Relaxed point defects in HoCa3Pd4 (Im-3m)

Each is one defect in a periodic cell, named by the atoms that it adds and removes. Nearby atoms may have rearranged, and its site needn't be the most stable one. Unless it was free, the lattice is the bulk crystal's, which may come from another functional.

One Ca vacancy (Ca17Ho6Pd24), relaxed in r2SCAN:
47
Lattice="-6.9678 0 6.9678 3.4839 -10.4517 3.4839 13.9356 -20.9034 13.9356" pbc="T T T"
Pd 1.751 -5.28 1.833
Ca 0 -3.273 3.484
Ca 3.483 -6.968 3.879
Pd 1.562 -8.861 5.079
Pd 1.562 -5.075 5.079
Pd 5.224 -12.077 5.272
Ca 3.484 -10.034 6.968
Ho 0.282 -6.968 6.956
Ca -3.484 -3.541 6.968
Pd 5.226 -12.194 8.71
Pd 1.743 -12.077 8.664
Pd 1.571 -8.836 8.811
Pd -1.755 -8.651 8.774
Pd -1.755 -5.285 8.774
Ca 3.398 -13.937 10.421
Ho 10.169 -17.42 10.463
Ca 6.968 -14.353 10.452
Ca 0 -10.542 10.452
Pd -1.571 -8.836 12.092
Pd 12.192 -22.762 12.24
Pd 1.742 -12.194 12.194
Pd 8.89 -19.312 12.34
Pd 12.202 -19.108 12.285
Pd 5.055 -15.551 12.295
Ca 6.968 -17.42 13.54
Ca 10.452 -21.114 13.936
Ca 3.484 -17.42 13.936
Ho -0.005 -13.931 13.911
Ca 3.484 -13.845 13.936
Ho 6.973 -20.908 13.96
Pd 8.711 -22.762 15.631
Pd 5.239 -19.103 15.613
Pd 8.701 -19.108 15.586
Pd 5.239 -15.736 15.613
Pd 1.913 -15.551 15.576
Pd 12.194 -22.645 15.678
Pd 12.374 -25.978 15.824
Ca 13.936 -27.871 17.42
Ho 10.457 -24.383 17.444
Ca 3.57 -20.902 17.45
Ca 10.366 -20.902 17.389
Ca 6.968 -20.846 17.42
Pd 12.185 -26.183 19.07
Pd 8.71 -22.645 19.161
Ca 10.452 -27.871 20.903
Ca 7.053 -24.389 20.934
Ho 6.963 -20.908 20.879
